Relaxed surfaces of Fe2Sb6Pr3 (P2/c)

Miller indices refer to the conventional cell with roughly a = 8.7 Å, b = 10.2 Å, c = 13.8 Å, beta = 108.5°. A slab's termination, or an adsorbate's site, needn't be the most stable one. Unless it was free, the lattice is the bulk crystal's, which may come from another functional.

A (001) slab (16 Fe, 24 Pr and 48 Sb atoms), relaxed in r2SCAN:
88
Lattice="13.4437 0 0 -2.0553 13.2857 0 0 0 26.7142" pbc="T T F"
Sb 1.485 0.186 7.807
Sb 9.015 2.485 7.79
Sb 4.294 3.503 7.831
Sb 11.758 5.845 7.823
Sb 7.18 6.828 7.807
Sb 1.266 9.128 7.79
Sb 9.988 10.146 7.831
Sb 4.009 12.487 7.823
Pr 12.382 2.444 8.034
Pr 4.632 9.087 8.034
Pr 1.697 5.754 8.071
Pr 7.391 12.397 8.071
Fe 5.078 5.743 8.689
Fe 10.772 12.386 8.689
Sb 10.384 4.18 9.837
Sb 2.635 10.823 9.837
Sb 7.4 0.748 9.936
Pr 3.978 0.919 9.917
Sb -0.35 7.391 9.936
Pr 9.673 7.562 9.917
Pr 7.061 4.053 9.994
Pr -0.689 10.696 9.994
Sb 1.221 3.304 10.109
Sb 6.915 9.947 10.109
Sb 11.232 0.486 10.193
Fe 0.503 0.73 10.166
Fe 3.666 4.395 10.197
Sb 3.483 7.129 10.193
Fe 6.198 7.373 10.166
Fe 9.361 11.038 10.197
Fe 5.013 5.814 11.835
Fe 10.707 12.456 11.835
Sb 11.706 5.875 12.209
Sb 7.493 6.597 12.225
Sb 3.956 12.517 12.209
Sb -0.256 13.24 12.225
Sb 8.884 2.489 12.366
Pr 12.28 2.589 12.353
Sb 4.502 3.261 12.359
Pr 1.582 5.734 12.375
Sb 1.134 9.132 12.366
Pr 4.531 9.232 12.353
Sb 10.197 9.903 12.359
Pr 7.276 12.377 12.375
Sb 7.404 0.828 14.349
Pr 6.957 4.226 14.339
Sb -0.345 7.471 14.349
Pr -0.793 10.869 14.339
Sb 11.785 0.057 14.355
Pr 4.007 0.729 14.361
Sb 4.036 6.7 14.355
Pr 9.702 7.371 14.361
Sb 1.045 3.364 14.489
Sb 10.276 4.086 14.506
Sb 6.739 10.007 14.489
Sb 2.526 10.729 14.506
Fe 3.525 4.147 14.879
Fe 9.219 10.79 14.879
Fe 2.341 2.587 16.548
Sb 5.056 2.831 16.521
Fe 4.872 5.566 16.517
Fe 8.035 9.23 16.548
Sb 10.75 9.474 16.521
Fe 10.566 12.208 16.517
Sb 1.623 0.014 16.605
Sb 7.317 6.657 16.605
Pr 1.477 5.908 16.72
Pr 7.172 12.551 16.72
Pr 12.309 2.399 16.798
Sb 8.888 2.57 16.778
Pr 4.56 9.041 16.798
Sb 1.139 9.212 16.778
Sb 11.598 5.78 16.877
Sb 3.848 12.423 16.877
Fe 3.46 4.217 18.025
Fe 9.155 10.86 18.025
Pr 6.841 4.207 18.643
Pr -0.908 10.85 18.643
Pr 3.906 0.874 18.68
Pr 9.6 7.517 18.68
Sb 7.273 0.833 18.924
Sb 1.359 3.132 18.907
Sb 10.223 4.116 18.891
Sb 4.244 6.458 18.883
Sb -0.477 7.476 18.924
Sb 7.053 9.775 18.907
Sb 2.474 10.759 18.891
Sb 9.938 13.1 18.883
